Relaxed structures: Im-3m V(110) on Pm-3m FeRh(110)

2 cells of V(110) on 1 of FeRh(110), with [001] along [001]; the film is strained by +0.2% and +0.2% in the plane and −0.2% along its normal. The learned potential PET-MAD placed the film on the substrate, for up to three pairs of terminations. DFT then relaxed up to 6 Å on each side of the interface, with the rest of the substrate held and the rest of the film rigid, and the same atoms of each slab alone.

The interface (6 Fe, 6 Rh and 12 V atoms), relaxed in r2SCAN+rVV10:
24
Lattice="2.9844 0 0 0 4.2205 0 0 0 36" pbc="T T F"
Rh 1.492 0 6.537
Fe 0 2.11 6.537
Fe 0 0 8.647
Rh 1.492 2.11 8.647
Rh 1.492 0 10.757
Fe 0 2.11 10.757
Fe 0 0.008 12.861
Rh 1.492 2.118 12.865
Fe 0 2.1 14.954
Rh 1.492 4.212 14.971
Rh 1.493 2.105 17.053
Fe 0.001 4.215 17.111
V 1.494 4.217 19.129
V 0.002 2.107 19.167
V 1.496 2.109 21.211
V 0.004 4.219 21.232
V 1.5 0.001 23.312
V 0.008 2.111 23.3
V 0.008 0.002 25.368
V 1.5 2.112 25.368
V 0.003 2.109 27.499
V 1.495 4.219 27.499
V 1.489 2.105 29.458
V 2.982 4.215 29.458

The slab of Pm-3m FeRh(110) alone (6 Fe and 6 Rh atoms), relaxed in r2SCAN+rVV10:
12
Lattice="2.9844 0 0 0 4.2205 0 0 0 24" pbc="T T F"
Rh 1.492 0 6.724
Fe 0 2.11 6.724
Fe 0 0 8.835
Rh 1.492 2.11 8.835
Rh 1.492 0 10.945
Fe 0 2.11 10.945
Fe 0 0.002 13.049
Rh 1.492 2.112 13.051
Rh 1.492 0.001 15.161
Fe 0 2.111 15.175
Rh 1.492 2.108 17.152
Fe 0 4.219 17.317

The strained slab of Im-3m V(110) alone (12 V atoms), relaxed in r2SCAN+rVV10:
12
Lattice="2.9844 0 0 0 4.2205 0 0 0 24" pbc="T T F"
V 1.5 0.006 6.947
V 0.008 2.116 6.947
V 0.009 0.006 8.922
V 1.501 2.117 8.922
V 1.503 0.008 11.007
V 0.011 2.118 11.007
V 0.011 0.009 13.038
V 1.503 2.119 13.038
V 1.498 0.006 15.169
V 0.006 2.116 15.169
V 2.984 0.002 17.128
V 1.492 2.112 17.128
